Relaxed structures from a DFT study of an adlayer of (CH3)3CN on Al-terminated Al3Ta(110)

They can include metastable forms and reference structures, such as a clean host or a free molecule. Learned potentials proposed many of the starting structures, and made any amorphous part.

A slab (Al66C12H27N3Ta18), relaxed in rev-vdW-DF2 with the first 48 atoms held:
126
Lattice="10.8783 0 0 -2.7196 12.8247 0 0 0 27.5" pbc="T T F"
Al 1.36 2.138 6
Al 4.079 2.138 6
Al 6.799 2.138 6
Al 9.518 2.138 6
Al -1.36 6.412 6
Al 1.36 6.412 6
Al 4.079 6.412 6
Al 6.799 6.412 6
Al -1.36 10.687 6
Al 1.36 10.687 6
Al 4.079 10.687 6
Al 6.799 10.687 6
Al 0 0 7.36
Ta 2.72 0 7.36
Al 5.439 0 7.36
Ta 8.159 0 7.36
Ta 0 4.275 7.36
Al 2.72 4.275 7.36
Ta 5.439 4.275 7.36
Al 8.159 4.275 7.36
Al 0 8.55 7.36
Ta 2.72 8.55 7.36
Al 5.439 8.55 7.36
Ta 8.159 8.55 7.36
Al 1.36 2.138 8.72
Al 4.079 2.138 8.72
Al 6.799 2.138 8.72
Al 9.518 2.138 8.72
Al -1.36 6.412 8.72
Al 1.36 6.412 8.72
Al 4.079 6.412 8.72
Al 6.799 6.412 8.72
Al -1.36 10.687 8.72
Al 1.36 10.687 8.72
Al 4.079 10.687 8.72
Al 6.799 10.687 8.72
Ta 0 0 10.079
Al 2.72 0 10.079
Ta 5.439 0 10.079
Al 8.159 0 10.079
Al 0 4.275 10.079
Ta 2.72 4.275 10.079
Al 5.439 4.275 10.079
Ta 8.159 4.275 10.079
Ta 0 8.55 10.079
Al 2.72 8.55 10.079
Ta 5.439 8.55 10.079
Al 8.159 8.55 10.079
Al 1.351 2.145 11.428
Al 4.075 2.137 11.402
Al 6.803 2.135 11.408
Al 9.525 2.144 11.428
Al -1.353 6.409 11.404
Al 1.365 6.409 11.449
Al 4.071 6.423 11.438
Al 6.795 6.42 11.407
Al -1.369 10.675 11.432
Al 1.359 10.68 11.394
Al 4.082 10.677 11.396
Al 6.806 10.671 11.435
Ta 5.44 4.286 12.767
Ta 0.007 12.823 12.761
Ta 5.43 12.812 12.751
Al 8.154 12.817 12.846
Ta -0.002 4.237 12.88
Al 2.735 4.245 12.937
Ta 2.72 8.514 12.865
Ta 8.166 8.579 12.859
Al 5.442 0.014 12.976
Al 8.141 4.259 12.987
Al 0.003 8.552 12.977
Al 5.444 8.552 12.974
Al 4.122 2.129 14.046
Al 6.756 2.139 14.045
Al 6.83 6.404 14.039
Al 9.491 6.412 14.03
Al 1.396 10.704 14.009
Al 4.049 10.71 14.013
Al 1.476 2.042 14.078
Al 9.374 2.061 14.058
Al 1.263 6.367 14.101
Al 4.192 6.357 14.086
Al -1.24 10.759 14.076
Al 6.688 10.758 14.092
N -0.017 2.743 14.941
N 2.735 7.179 14.935
N 8.169 10.098 15.005
H 4.166 9.211 16.124
H 1.956 3.836 16.342
H 1.671 9.456 16.27
C -0.037 2.962 16.424
H 8.985 4.105 16.387
H -0.424 5.109 16.419
C 2.765 7.575 16.381
H 9.14 7.904 16.429
H 0.629 8.013 16.416
H 4.941 7.66 16.535
H 7.364 7.855 16.466
C 8.198 9.869 16.493
C 4.063 8.299 16.732
C 1.579 8.467 16.748
H 6.035 10.023 16.732
H -0.519 10.143 16.671
H -0.117 0.812 16.764
H 9.159 1.6 16.791
C -0.877 4.184 16.808
H 1.927 2.139 16.882
C 1.398 3.105 16.944
H 3.463 5.581 16.943
C 8.246 8.384 16.858
H -1.463 11.645 16.869
H 6.899 11.573 16.914
C 10.218 1.717 17.08
H 1.699 5.818 17.086
C 6.947 10.494 17.127
C -1.447 10.565 17.088
C 2.677 6.299 17.228
H 1.528 8.621 17.837
H 4.078 8.588 17.794
H 9.919 4.269 17.903
H 1.419 3.432 17.995
H 8.273 8.257 17.953
H 10.264 1.786 18.179
H -1.409 10.436 18.182
H 6.947 10.359 18.221
H 2.789 6.531 18.299

A slab (Al66C12H27N3Ta18), relaxed in rev-vdW-DF2 with the first 48 atoms held:
126
Lattice="10.8783 0 0 -2.7196 12.8247 0 0 0 27.5" pbc="T T F"
Al 1.36 2.138 6
Al 4.079 2.138 6
Al 6.799 2.138 6
Al 9.518 2.138 6
Al -1.36 6.412 6
Al 1.36 6.412 6
Al 4.079 6.412 6
Al 6.799 6.412 6
Al -1.36 10.687 6
Al 1.36 10.687 6
Al 4.079 10.687 6
Al 6.799 10.687 6
Al 0 0 7.36
Ta 2.72 0 7.36
Al 5.439 0 7.36
Ta 8.159 0 7.36
Ta 0 4.275 7.36
Al 2.72 4.275 7.36
Ta 5.439 4.275 7.36
Al 8.159 4.275 7.36
Al 0 8.55 7.36
Ta 2.72 8.55 7.36
Al 5.439 8.55 7.36
Ta 8.159 8.55 7.36
Al 1.36 2.138 8.72
Al 4.079 2.138 8.72
Al 6.799 2.138 8.72
Al 9.518 2.138 8.72
Al -1.36 6.412 8.72
Al 1.36 6.412 8.72
Al 4.079 6.412 8.72
Al 6.799 6.412 8.72
Al -1.36 10.687 8.72
Al 1.36 10.687 8.72
Al 4.079 10.687 8.72
Al 6.799 10.687 8.72
Ta 0 0 10.079
Al 2.72 0 10.079
Ta 5.439 0 10.079
Al 8.159 0 10.079
Al 0 4.275 10.079
Ta 2.72 4.275 10.079
Al 5.439 4.275 10.079
Ta 8.159 4.275 10.079
Ta 0 8.55 10.079
Al 2.72 8.55 10.079
Ta 5.439 8.55 10.079
Al 8.159 8.55 10.079
Al 1.368 2.139 11.402
Al 4.091 2.146 11.428
Al 6.789 2.147 11.426
Al 9.508 2.137 11.41
Al -1.356 6.419 11.407
Al 1.369 6.422 11.441
Al 6.792 6.41 11.404
Al -1.373 10.675 11.434
Al 1.352 10.673 11.397
Al 4.087 10.674 11.395
Al 6.81 10.675 11.429
Al 4.074 6.411 11.451
Ta 5.438 12.812 12.75
Ta 0 4.281 12.773
Ta 0.002 12.823 12.764
Al -0.002 0.031 12.909
Al 2.704 4.242 12.94
Ta 5.441 4.24 12.877
Ta 2.718 8.519 12.875
Ta 8.152 8.577 12.859
Al 2.723 12.803 12.896
Al 8.177 4.255 12.991
Al -0.005 8.555 12.974
Al 5.436 8.556 12.981
Al 6.938 2.063 14.045
Al 6.826 6.412 14.028
Al 9.489 6.405 14.037
Al 1.384 10.71 14.029
Al 4.048 10.708 14.023
Al 3.967 2.043 14.065
Al 1.319 2.129 14.062
Al 9.559 2.137 14.061
Al 1.246 6.357 14.086
Al 4.175 6.367 14.104
Al -1.255 10.761 14.073
Al 6.687 10.76 14.063
N 5.455 2.748 14.932
N 2.702 7.183 14.935
N 8.152 10.087 14.99
H 1.341 9.28 16.165
H 3.476 3.81 16.348
H 3.837 9.406 16.27
C 5.474 2.944 16.418
H 7.322 4.102 16.395
H 5.844 5.094 16.434
C 2.668 7.573 16.383
H 0.494 7.745 16.486
H 4.819 7.928 16.462
H 7.269 7.881 16.459
H 9.045 7.902 16.465
C 8.133 9.881 16.482
H 5.963 10.073 16.647
H 5.578 0.784 16.73
C 1.392 8.337 16.732
H -0.59 10.15 16.715
H 7.168 1.594 16.771
C 6.304 4.169 16.815
C 3.88 8.423 16.765
H 6.85 11.611 16.848
H 3.515 2.104 16.862
C 4.038 3.072 16.938
H 1.894 5.602 16.932
C 8.15 8.4 16.867
H -1.538 11.656 16.872
C 6.107 1.694 17.058
H 3.666 5.772 17.078
C 6.871 10.531 17.069
C -1.526 10.578 17.103
C 2.707 6.289 17.222
H 1.362 8.58 17.805
H 6.385 4.244 17.911
H 3.912 8.591 17.853
H 4.014 3.383 17.995
H 8.147 8.287 17.963
H 6.057 1.751 18.157
H 6.832 10.403 18.163
H -1.519 10.46 18.199
H 2.601 6.517 18.294

A slab (Al66C16H36N4Ta18), relaxed in rev-vdW-DF2 with the first 48 atoms held:
140
Lattice="10.8783 0 0 -2.7196 12.8247 0 0 0 27.5" pbc="T T F"
Al 1.36 2.138 6
Al 4.079 2.138 6
Al 6.799 2.138 6
Al 9.518 2.138 6
Al -1.36 6.412 6
Al 1.36 6.412 6
Al 4.079 6.412 6
Al 6.799 6.412 6
Al -1.36 10.687 6
Al 1.36 10.687 6
Al 4.079 10.687 6
Al 6.799 10.687 6
Al 0 0 7.36
Ta 2.72 0 7.36
Al 5.439 0 7.36
Ta 8.159 0 7.36
Ta 0 4.275 7.36
Al 2.72 4.275 7.36
Ta 5.439 4.275 7.36
Al 8.159 4.275 7.36
Al 0 8.55 7.36
Ta 2.72 8.55 7.36
Al 5.439 8.55 7.36
Ta 8.159 8.55 7.36
Al 1.36 2.138 8.72
Al 4.079 2.138 8.72
Al 6.799 2.138 8.72
Al 9.518 2.138 8.72
Al -1.36 6.412 8.72
Al 1.36 6.412 8.72
Al 4.079 6.412 8.72
Al 6.799 6.412 8.72
Al -1.36 10.687 8.72
Al 1.36 10.687 8.72
Al 4.079 10.687 8.72
Al 6.799 10.687 8.72
Ta 0 0 10.079
Al 2.72 0 10.079
Ta 5.439 0 10.079
Al 8.159 0 10.079
Al 0 4.275 10.079
Ta 2.72 4.275 10.079
Al 5.439 4.275 10.079
Ta 8.159 4.275 10.079
Ta 0 8.55 10.079
Al 2.72 8.55 10.079
Ta 5.439 8.55 10.079
Al 8.159 8.55 10.079
Al 1.36 2.138 11.409
Al 4.08 2.138 11.386
Al 6.799 2.138 11.409
Al 9.519 2.138 11.386
Al -1.357 6.399 11.424
Al 1.355 6.401 11.434
Al 4.082 6.399 11.424
Al 6.794 6.401 11.434
Al -1.354 10.699 11.434
Al 1.358 10.7 11.424
Al 4.085 10.699 11.434
Al 6.797 10.7 11.424
Ta 2.72 8.55 12.755
Ta 8.159 8.55 12.755
Ta 2.719 0 12.858
Ta 8.158 0 12.858
Ta 0.001 4.275 12.858
Ta 5.441 4.275 12.858
Al 0.001 8.55 12.869
Al 5.44 8.55 12.869
Al 2.72 4.29 12.974
Al 8.159 4.29 12.974
Al 2.721 12.809 12.974
Al 8.16 12.809 12.974
Al 1.36 2.137 14.037
Al 4.08 2.138 13.996
Al 6.8 2.138 14.037
Al 9.519 2.138 13.996
Al 1.437 6.46 14.077
Al 3.991 6.459 14.055
Al 6.876 6.46 14.077
Al 9.43 6.459 14.055
Al -1.436 10.64 14.078
Al 1.45 10.64 14.055
Al 4.004 10.64 14.078
Al 6.889 10.64 14.055
N -0.012 5.653 14.925
N 5.428 5.653 14.925
N 0.014 11.447 14.925
N 5.453 11.447 14.925
H 4.61 0.091 16.026
H 10.05 0.09 16.025
H 3.557 4.181 16.03
H 8.995 4.181 16.03
H 6.488 0.221 16.348
H 1.679 4.057 16.341
H 7.118 4.059 16.343
H 1.048 0.219 16.35
C -0.062 5.315 16.384
C 5.377 5.316 16.385
C 0.069 11.784 16.385
C 5.507 11.785 16.384
H 3.209 1.09 16.458
H 8.65 1.091 16.458
H -0.48 3.183 16.461
H 4.96 3.184 16.461
C 3.723 0.139 16.666
C 9.163 0.139 16.666
C 4.444 4.135 16.669
C 9.883 4.135 16.669
H 2.035 5.756 16.786
H 7.474 5.758 16.787
H 3.902 6.891 16.806
H 9.343 6.891 16.807
H 1.544 10.208 16.802
H 6.981 10.208 16.803
H -2.027 11.344 16.792
H 3.411 11.347 16.791
C 1.315 4.931 16.902
C 6.754 4.933 16.903
H 0.164 7.405 16.934
H 5.601 7.407 16.933
H -0.155 9.693 16.933
H 5.281 9.694 16.934
C -1.306 12.168 16.907
C 4.133 12.171 16.906
C -0.53 6.574 17.135
C 4.907 6.575 17.134
C 0.54 10.524 17.133
C 5.977 10.525 17.133
H 4.045 0.149 17.72
H 9.485 0.148 17.72
H 4.125 4.125 17.724
H 9.564 4.125 17.723
H 1.275 4.658 17.969
H 6.714 4.662 17.971
H -1.262 12.438 17.975
H 4.176 12.442 17.974
H -0.562 6.401 18.222
H 4.876 6.402 18.222
H 0.575 10.697 18.221
H 6.011 10.698 18.221

A slab (Al66C16H36N4Ta18), relaxed in rev-vdW-DF2 with the first 48 atoms held:
140
Lattice="10.8783 0 0 -2.7196 12.8247 0 0 0 27.5" pbc="T T F"
Al 1.36 2.138 6
Al 4.079 2.138 6
Al 6.799 2.138 6
Al 9.518 2.138 6
Al -1.36 6.412 6
Al 1.36 6.412 6
Al 4.079 6.412 6
Al 6.799 6.412 6
Al -1.36 10.687 6
Al 1.36 10.687 6
Al 4.079 10.687 6
Al 6.799 10.687 6
Al 0 0 7.36
Ta 2.72 0 7.36
Al 5.439 0 7.36
Ta 8.159 0 7.36
Ta 0 4.275 7.36
Al 2.72 4.275 7.36
Ta 5.439 4.275 7.36
Al 8.159 4.275 7.36
Al 0 8.55 7.36
Ta 2.72 8.55 7.36
Al 5.439 8.55 7.36
Ta 8.159 8.55 7.36
Al 1.36 2.138 8.72
Al 4.079 2.138 8.72
Al 6.799 2.138 8.72
Al 9.518 2.138 8.72
Al -1.36 6.412 8.72
Al 1.36 6.412 8.72
Al 4.079 6.412 8.72
Al 6.799 6.412 8.72
Al -1.36 10.687 8.72
Al 1.36 10.687 8.72
Al 4.079 10.687 8.72
Al 6.799 10.687 8.72
Ta 0 0 10.079
Al 2.72 0 10.079
Ta 5.439 0 10.079
Al 8.159 0 10.079
Al 0 4.275 10.079
Ta 2.72 4.275 10.079
Al 5.439 4.275 10.079
Ta 8.159 4.275 10.079
Ta 0 8.55 10.079
Al 2.72 8.55 10.079
Ta 5.439 8.55 10.079
Al 8.159 8.55 10.079
Al 1.361 2.138 11.397
Al 4.081 2.137 11.396
Al 6.8 2.138 11.396
Al 9.52 2.137 11.397
Al -1.356 6.4 11.424
Al 1.355 6.401 11.434
Al 4.083 6.4 11.424
Al 6.794 6.401 11.434
Al -1.356 10.7 11.425
Al 1.356 10.699 11.433
Al 4.083 10.7 11.425
Al 6.795 10.699 11.434
Ta 2.717 8.55 12.756
Ta 8.156 8.55 12.756
Ta 2.727 0.001 12.857
Ta 8.166 0.001 12.858
Ta 0.005 4.274 12.858
Ta 5.445 4.274 12.857
Al 5.437 8.549 12.87
Al -0.002 8.55 12.87
Al 2.725 4.291 12.974
Al 8.165 4.29 12.974
Al -2.713 12.809 12.974
Al 2.726 12.809 12.974
Al 1.367 2.141 14.014
Al 4.086 2.134 14.012
Al 6.806 2.141 14.014
Al 9.525 2.134 14.013
Al 1.438 6.458 14.08
Al 3.992 6.459 14.055
Al 6.877 6.458 14.079
Al 9.431 6.46 14.054
Al -1.446 10.64 14.055
Al 1.439 10.642 14.079
Al 3.992 10.639 14.054
Al 6.878 10.642 14.08
N 5.428 5.647 14.924
N -0.013 5.652 14.926
N 5.427 11.447 14.926
N -0.011 11.452 14.924
H 0.819 0.08 16.017
H 6.267 0.093 16.022
H 3.538 4.193 16.016
H 8.987 4.179 16.022
H 4.381 0.244 16.337
H 7.1 4.03 16.336
H 9.827 0.215 16.361
H 1.669 4.061 16.361
C -0.074 5.316 16.386
C 5.37 5.304 16.381
C -0.068 11.794 16.382
C 5.366 11.783 16.386
H 2.206 1.097 16.456
H 7.668 1.091 16.462
H -0.49 3.183 16.461
H 4.926 3.177 16.454
C 1.703 0.139 16.661
C 7.151 0.139 16.666
C 4.422 4.135 16.66
C 9.871 4.135 16.666
H 7.469 5.723 16.793
H 2.02 5.762 16.801
H 3.91 6.892 16.806
H 9.321 6.888 16.794
H -1.528 10.206 16.806
H 3.885 10.21 16.795
H 7.46 11.339 16.801
H 2.031 11.376 16.793
C 1.3 4.937 16.915
C 6.742 4.904 16.901
H 0.138 7.41 16.931
H 5.613 7.392 16.935
H 0.174 9.706 16.935
H 5.58 9.69 16.93
C 1.303 12.195 16.902
C 6.739 12.164 16.915
C -0.553 6.575 17.13
C 4.912 6.566 17.134
C -0.527 10.533 17.134
C 4.888 10.524 17.13
H 1.378 0.144 17.714
H 6.826 0.147 17.719
H 4.097 4.129 17.713
H 9.546 4.126 17.719
H 6.695 4.625 17.967
H 1.252 4.669 17.983
H 6.691 12.432 17.983
H 1.256 12.473 17.967
H -0.591 6.405 18.218
H 4.878 6.391 18.221
H -0.561 10.707 18.221
H 4.85 10.694 18.218

A slab (Al66C16H36N4Ta18), relaxed in rev-vdW-DF2 with the first 48 atoms held:
140
Lattice="10.8783 0 0 -2.7196 12.8247 0 0 0 27.5" pbc="T T F"
Al 1.36 2.138 6
Al 4.079 2.138 6
Al 6.799 2.138 6
Al 9.518 2.138 6
Al -1.36 6.412 6
Al 1.36 6.412 6
Al 4.079 6.412 6
Al 6.799 6.412 6
Al -1.36 10.687 6
Al 1.36 10.687 6
Al 4.079 10.687 6
Al 6.799 10.687 6
Al 0 0 7.36
Ta 2.72 0 7.36
Al 5.439 0 7.36
Ta 8.159 0 7.36
Ta 0 4.275 7.36
Al 2.72 4.275 7.36
Ta 5.439 4.275 7.36
Al 8.159 4.275 7.36
Al 0 8.55 7.36
Ta 2.72 8.55 7.36
Al 5.439 8.55 7.36
Ta 8.159 8.55 7.36
Al 1.36 2.138 8.72
Al 4.079 2.138 8.72
Al 6.799 2.138 8.72
Al 9.518 2.138 8.72
Al -1.36 6.412 8.72
Al 1.36 6.412 8.72
Al 4.079 6.412 8.72
Al 6.799 6.412 8.72
Al -1.36 10.687 8.72
Al 1.36 10.687 8.72
Al 4.079 10.687 8.72
Al 6.799 10.687 8.72
Ta 0 0 10.079
Al 2.72 0 10.079
Ta 5.439 0 10.079
Al 8.159 0 10.079
Al 0 4.275 10.079
Ta 2.72 4.275 10.079
Al 5.439 4.275 10.079
Ta 8.159 4.275 10.079
Ta 0 8.55 10.079
Al 2.72 8.55 10.079
Ta 5.439 8.55 10.079
Al 8.159 8.55 10.079
Al 1.36 2.137 11.409
Al 4.079 2.137 11.387
Al 6.799 2.137 11.41
Al 9.518 2.137 11.386
Al -1.358 6.399 11.424
Al 1.354 6.401 11.434
Al 4.082 6.399 11.424
Al 6.793 6.401 11.434
Al -1.354 10.698 11.434
Al 1.358 10.7 11.424
Al 4.085 10.698 11.434
Al 6.796 10.7 11.424
Ta 2.719 8.549 12.755
Ta 8.159 8.549 12.755
Ta 2.719 -0.001 12.858
Ta 8.158 0 12.858
Ta 0.001 4.274 12.858
Ta 5.44 4.274 12.858
Al 0 8.549 12.868
Al 5.439 8.55 12.868
Al 2.719 4.29 12.975
Al 8.158 4.29 12.975
Al 2.72 12.809 12.975
Al 8.16 12.809 12.975
Al 1.36 2.137 14.036
Al 4.079 2.137 13.996
Al 6.799 2.137 14.037
Al 9.519 2.137 13.996
Al 1.436 6.46 14.078
Al 3.989 6.459 14.055
Al 6.875 6.46 14.078
Al 9.429 6.459 14.055
Al -1.436 10.637 14.077
Al 1.448 10.639 14.055
Al 4.003 10.638 14.078
Al 6.888 10.64 14.054
N -0.013 5.652 14.925
N 5.426 5.652 14.925
N 0.012 11.445 14.925
N 5.452 11.443 14.927
H 4.61 0.081 16.027
H 10.043 0.094 16.028
H 3.552 4.181 16.026
H 8.988 4.187 16.025
H 1.048 0.225 16.342
H 1.671 4.051 16.345
H 6.482 0.206 16.359
H 7.113 4.059 16.35
C -0.067 5.314 16.384
C 5.372 5.316 16.384
C 0.064 11.783 16.385
C 5.508 11.778 16.387
H 3.215 1.088 16.46
H 8.638 1.086 16.464
H -0.492 3.184 16.459
H 4.955 3.184 16.46
C 3.724 0.133 16.668
C 9.157 0.136 16.67
C 4.439 4.135 16.667
C 9.874 4.138 16.666
H 2.031 5.749 16.788
H 7.467 5.76 16.79
H 3.894 6.89 16.8
H 9.342 6.895 16.802
H 1.53 10.2 16.805
H 6.989 10.206 16.798
H 3.413 11.328 16.796
H -2.035 11.353 16.788
C 1.308 4.926 16.904
C 6.747 4.935 16.907
H 0.163 7.405 16.932
H 5.592 7.408 16.931
H -0.172 9.693 16.932
H 5.292 9.685 16.934
C -1.311 12.174 16.903
C 4.131 12.154 16.913
C -0.534 6.575 17.133
C 4.899 6.575 17.131
C 0.527 10.521 17.134
C 5.985 10.519 17.132
H 4.045 0.141 17.722
H 9.48 0.146 17.724
H 4.118 4.126 17.721
H 9.552 4.129 17.72
H 1.266 4.655 17.972
H 6.704 4.666 17.975
H -1.269 12.446 17.97
H 4.175 12.421 17.981
H -0.569 6.403 18.22
H 4.864 6.404 18.219
H 0.56 10.693 18.221
H 6.022 10.69 18.22

A slab (Al66C20H45N5Ta18), relaxed in rev-vdW-DF2 with the first 48 atoms held:
154
Lattice="10.8783 0 0 -2.7196 12.8247 0 0 0 27.5" pbc="T T F"
Al 1.36 2.138 6
Al 4.079 2.138 6
Al 6.799 2.138 6
Al 9.518 2.138 6
Al -1.36 6.412 6
Al 1.36 6.412 6
Al 4.079 6.412 6
Al 6.799 6.412 6
Al -1.36 10.687 6
Al 1.36 10.687 6
Al 4.079 10.687 6
Al 6.799 10.687 6
Al 0 0 7.36
Ta 2.72 0 7.36
Al 5.439 0 7.36
Ta 8.159 0 7.36
Ta 0 4.275 7.36
Al 2.72 4.275 7.36
Ta 5.439 4.275 7.36
Al 8.159 4.275 7.36
Al 0 8.55 7.36
Ta 2.72 8.55 7.36
Al 5.439 8.55 7.36
Ta 8.159 8.55 7.36
Al 1.36 2.138 8.72
Al 4.079 2.138 8.72
Al 6.799 2.138 8.72
Al 9.518 2.138 8.72
Al -1.36 6.412 8.72
Al 1.36 6.412 8.72
Al 4.079 6.412 8.72
Al 6.799 6.412 8.72
Al -1.36 10.687 8.72
Al 1.36 10.687 8.72
Al 4.079 10.687 8.72
Al 6.799 10.687 8.72
Ta 0 0 10.079
Al 2.72 0 10.079
Ta 5.439 0 10.079
Al 8.159 0 10.079
Al 0 4.275 10.079
Ta 2.72 4.275 10.079
Al 5.439 4.275 10.079
Ta 8.159 4.275 10.079
Ta 0 8.55 10.079
Al 2.72 8.55 10.079
Ta 5.439 8.55 10.079
Al 8.159 8.55 10.079
Al 1.367 2.139 11.433
Al 4.074 2.142 11.431
Al 6.792 2.146 11.38
Al 9.526 2.143 11.365
Al 1.353 6.417 11.438
Al 4.072 6.418 11.44
Al 6.789 6.41 11.414
Al 9.518 6.409 11.414
Al -1.357 10.701 11.378
Al 1.372 10.692 11.42
Al 6.78 10.709 11.417
Al 4.075 10.7 11.516
Ta 8.146 8.554 12.737
Ta 2.727 0.042 12.835
Ta -0.016 4.277 12.844
Ta 2.701 8.565 12.848
Ta 5.449 12.818 12.85
Al 2.71 4.294 12.933
Ta 5.435 4.28 12.852
Al 8.146 4.304 12.941
Al -0.02 8.571 12.91
Al 5.427 8.576 12.9
Al -2.705 12.822 12.923
Al 2.722 12.823 12.924
Al 9.488 2.134 13.943
Al 6.83 2.139 13.983
Al 6.863 6.476 14.029
Al 9.423 6.469 14.025
Al 6.952 10.63 14.041
Al -1.362 10.674 13.987
Al 1.278 2.153 14.079
Al 4.147 2.189 14.075
Al 1.397 6.414 14.09
Al 3.995 6.426 14.102
Al 1.239 10.743 14.06
Al 4.057 10.701 14.286
N 2.717 1.408 15.017
N -0.075 5.657 14.968
N 5.467 5.701 14.982
N 5.598 11.532 14.952
N 2.553 10.092 15.206
H 0.655 8.247 15.838
H 7.889 12.618 15.83
H 7.57 4.444 15.939
H 9.213 3.696 16.064
H 4.946 0.574 16.19
H 9.514 1.158 16.178
H 6.289 3.252 16.213
H 3.032 7.482 16.164
H 0.418 11.695 16.228
H 0.003 3.147 16.266
C 5.852 12.021 16.349
H -1.286 12.161 16.325
H 7.299 0.939 16.357
H 3.877 4.104 16.358
C -0.22 5.29 16.419
C 5.656 5.321 16.418
C 9.778 0.129 16.467
C 2.848 0.996 16.459
H 1.86 4.804 16.502
H 4.292 8.667 16.515
C -0.738 3.869 16.622
C 6.696 4.213 16.56
C 2.302 9.486 16.55
H 0.122 9.751 16.619
H 8.659 6.063 16.722
H 6.995 7.043 16.717
C 0.874 8.949 16.657
H 3.724 12.247 16.687
C -0.285 12.377 16.716
C 3.28 8.348 16.794
C 4.308 1.141 16.882
H 4.62 2.194 16.869
H -0.964 7.296 16.919
H 7.116 10.327 16.891
C 4.649 12.792 16.875
C 4.346 4.842 17.027
C 1.141 5.381 17.093
C -1.209 6.243 17.102
H 1.487 6.42 17.149
H 5.386 10.028 17.141
H 0.924 1.697 17.202
H 2.197 2.946 17.184
H 3.655 5.679 17.164
C 6.143 6.552 17.211
C 6.169 10.79 17.221
H 5.347 7.294 17.299
C 1.992 1.886 17.363
H 10.123 0.165 17.513
H 7.019 4.095 17.606
H 0.744 8.426 17.616
H 1.983 11.421 17.562
H 9.947 3.675 17.691
C 2.492 10.469 17.728
H -0.28 12.162 17.798
H 4.478 0.759 17.902
H 3.279 8.031 17.851
H 3.549 10.662 17.934
H 7.452 0.164 17.956
H 4.508 4.37 18.011
H 1.121 4.971 18.117
H -1.228 6.072 18.192
H 6.454 6.263 18.228
H 6.276 11.07 18.281
H 2.212 1.67 18.422
H 2.062 10.012 18.634

A slab (Al66C20H45N5Ta18), relaxed in rev-vdW-DF2 with the first 48 atoms held:
154
Lattice="10.8783 0 0 -2.7196 12.8247 0 0 0 27.5" pbc="T T F"
Al 1.36 2.138 6
Al 4.079 2.138 6
Al 6.799 2.138 6
Al 9.518 2.138 6
Al -1.36 6.412 6
Al 1.36 6.412 6
Al 4.079 6.412 6
Al 6.799 6.412 6
Al -1.36 10.687 6
Al 1.36 10.687 6
Al 4.079 10.687 6
Al 6.799 10.687 6
Al 0 0 7.36
Ta 2.72 0 7.36
Al 5.439 0 7.36
Ta 8.159 0 7.36
Ta 0 4.275 7.36
Al 2.72 4.275 7.36
Ta 5.439 4.275 7.36
Al 8.159 4.275 7.36
Al 0 8.55 7.36
Ta 2.72 8.55 7.36
Al 5.439 8.55 7.36
Ta 8.159 8.55 7.36
Al 1.36 2.138 8.72
Al 4.079 2.138 8.72
Al 6.799 2.138 8.72
Al 9.518 2.138 8.72
Al -1.36 6.412 8.72
Al 1.36 6.412 8.72
Al 4.079 6.412 8.72
Al 6.799 6.412 8.72
Al -1.36 10.687 8.72
Al 1.36 10.687 8.72
Al 4.079 10.687 8.72
Al 6.799 10.687 8.72
Ta 0 0 10.079
Al 2.72 0 10.079
Ta 5.439 0 10.079
Al 8.159 0 10.079
Al 0 4.275 10.079
Ta 2.72 4.275 10.079
Al 5.439 4.275 10.079
Ta 8.159 4.275 10.079
Ta 0 8.55 10.079
Al 2.72 8.55 10.079
Ta 5.439 8.55 10.079
Al 8.159 8.55 10.079
Al 6.794 2.148 11.415
Al 9.511 2.14 11.431
Al 1.363 2.153 11.436
Al 1.374 6.426 11.392
Al 4.089 6.421 11.449
Al 6.794 6.422 11.414
Al 9.511 6.427 11.372
Al -1.361 10.694 11.418
Al 1.363 10.688 11.425
Al 4.075 10.694 11.436
Al 6.802 10.699 11.44
Al 4.077 2.163 11.46
Ta 2.715 0.015 12.706
Ta -0.013 4.28 12.753
Ta 5.455 4.312 12.849
Ta 8.172 8.565 12.84
Al 5.403 0.05 12.929
Ta 8.142 0.025 12.874
Al 0.012 0.058 12.939
Al 2.712 4.265 12.931
Al 8.17 4.295 12.895
Ta 2.725 8.552 12.869
Al 5.445 8.583 12.91
Al 0.008 8.568 12.955
Al 6.688 2.205 14.033
Al -1.297 6.396 13.974
Al 1.33 6.367 14.01
Al 6.906 6.485 14.03
Al 1.267 10.746 14.047
Al -1.276 10.763 14.033
Al 9.589 2.221 14.084
Al 4.014 6.422 14.123
Al 4.126 10.714 14.083
Al 6.763 10.715 14.106
Al 1.36 2.163 14.177
Al 4.003 2.12 14.275
N 8.123 1.414 14.929
N 5.512 5.768 15.03
N 2.671 9.937 14.966
N 8.222 9.964 14.995
N 2.645 2.175 15.535
H -0.496 8.754 15.923
H 3.638 12.521 16.036
H 7.857 4.889 16.136
H 9.152 7.489 16.088
H 10.001 0.08 16.213
H 5.961 3.255 16.171
H 1.124 7.988 16.159
H 5.935 11.758 16.243
H 2.788 7.429 16.335
H 6.64 8.335 16.303
C 8.048 1.006 16.364
H 4.289 3.789 16.36
H 4.668 9.089 16.401
C 8.432 9.523 16.412
C 2.592 9.586 16.427
C 5.748 5.374 16.457
C -1.374 8.444 16.504
H 5.891 1.308 16.602
H 0.197 1.828 16.568
H 1.183 0.354 16.711
C 6.644 0.517 16.711
C 5.313 3.951 16.714
C 2.067 8.175 16.684
C 6.304 12.704 16.663
H 1.182 4.057 16.796
C 7.235 5.492 16.819
H 7.572 6.532 16.777
H 0.641 10.466 16.783
H -1.085 11.186 16.812
H 1.984 11.616 16.946
C 2.283 2.184 16.966
H 9.352 2.661 16.988
C 7.13 9.021 17.009
C 3.985 9.673 17.028
C 1.015 1.352 17.128
C 1.671 10.582 17.138
H 4.338 10.711 17.065
H 7.623 2.979 17.186
H 5.124 7.322 17.238
H 6.456 9.862 17.206
C 8.389 2.206 17.264
H 3.862 6.07 17.286
C -1.959 10.702 17.267
C 4.937 6.26 17.41
H 8.138 11.454 17.381
H 3.491 0.479 17.523
C 1.935 3.606 17.464
H 2.803 4.272 17.493
H -1.071 8.268 17.548
H 6.596 0.153 17.751
H 4.312 2.028 17.815
H 5.373 3.722 17.79
H 7.416 5.132 17.845
H 1.902 8.018 17.764
H 6.423 12.571 17.75
C 3.346 1.519 17.851
H 7.296 8.492 17.961
H 4.019 9.267 18.053
H 0.696 1.261 18.18
H 1.672 10.414 18.228
H 8.45 1.893 18.319
H -1.671 10.357 18.273
H 1.512 3.562 18.482
H 5.196 6.03 18.456
H 3.012 1.503 18.902
